Relaxed structures: In0.6875Ga0.3125As/In0.1875Al0.8125As0.6875Sb0.3125 on InP(001)

Each layer is strained to the substrate's lattice, and an alloy is one quasirandom cell.

A superlattice of the two layers (Al20As42Ga6In22Sb6), relaxed in r2SCAN:
96
Lattice="8.3226 0 0 0 8.3226 0 0 0 35.7565" pbc="T T T"
Ga 4.159 0.022 0.612
In 0.009 0.018 0.67
In 4.132 4.143 0.68
In 0.037 4.155 0.674
As 2.208 0.019 2.139
As 6.122 0.027 2.116
As 6.246 4.144 2.189
As 2.084 4.155 2.263
In 6.2 6.252 3.703
In 2.127 2.064 3.797
In 6.201 2.079 3.771
In 2.132 6.27 3.768
As 8.3 6.264 5.245
As 8.317 2.068 5.306
As 4.171 2.184 5.434
As 4.196 6.153 5.379
In 8.296 4.191 6.85
Ga 4.181 4.192 6.876
In 4.186 8.308 6.862
In 8.29 8.302 6.856
As 2.179 4.263 8.314
As 6.137 4.166 8.403
As 2.075 8.229 8.374
As 6.239 0.004 8.464
In 2.106 2.089 9.801
Ga 6.199 2.079 9.807
Ga 2.115 6.245 9.793
Ga 6.209 6.249 9.798
As 8.321 6.226 11.108
As 8.214 2.101 11.199
As 4.165 6.339 11.222
As 4.253 1.979 11.308
In 4.194 4.182 12.718
In 8.279 4.191 12.749
In 8.302 8.299 12.724
Ga 4.183 8.299 12.756
As 2.093 4.163 14.232
As 2.17 8.317 14.201
As 6.218 4.181 14.338
As 6.152 8.295 14.253
In 2.114 2.093 15.795
In 2.118 6.226 15.807
In 6.202 2.063 15.854
In 6.198 6.255 15.901
As 0.021 2.181 17.362
As 0.028 6.131 17.387
As 4.13 2.085 17.473
As 4.121 6.235 17.505
In 0.09 0.003 18.805
Al 4.06 0.009 18.807
Al 0.015 4.146 18.852
Al 4.144 4.149 18.855
As 6.227 4.141 20.235
As 2.096 4.146 20.262
As 2.18 0.007 20.365
Sb 6.154 0.016 20.367
Al 2.124 2.097 21.696
Al 6.219 6.104 21.729
Al 2.117 6.219 21.66
Al 6.21 2.216 21.794
As 0.036 2.174 23.039
As 0.021 6.144 22.988
As 4.152 6.226 23.103
As 4.133 2.086 23.191
Al 0.091 4.18 24.45
Al 4.068 4.198 24.494
In 8.306 8.302 24.514
Al 4.169 8.271 24.561
As 2.067 4.287 25.879
Sb 6.249 4.174 25.979
As 2.158 8.203 25.992
As 6.16 8.278 26.072
In 2.121 2.129 27.354
Al 2.017 6.194 27.436
Al 6.204 1.988 27.46
Al 6.317 6.298 27.562
As 0.045 6.125 28.94
Sb 8.273 2.18 29.031
Sb 4.123 6.216 29.046
Sb 4.21 2.101 29.151
In 0.114 8.208 30.522
Al 0 4.279 30.624
Al 4.033 8.292 30.641
Al 4.175 4.197 30.735
As 2.073 4.195 32.073
As 6.263 4.215 32.097
Sb 6.187 8.296 32.114
As 2.141 8.305 32.165
Al 2.09 2.098 33.463
Al 6.25 2.183 33.53
Al 2.11 6.238 33.516
Al 6.228 6.162 33.613
As 0.027 2.099 34.821
As 4.15 2.03 34.874
As 0.032 6.236 34.858
As 4.143 6.301 34.947
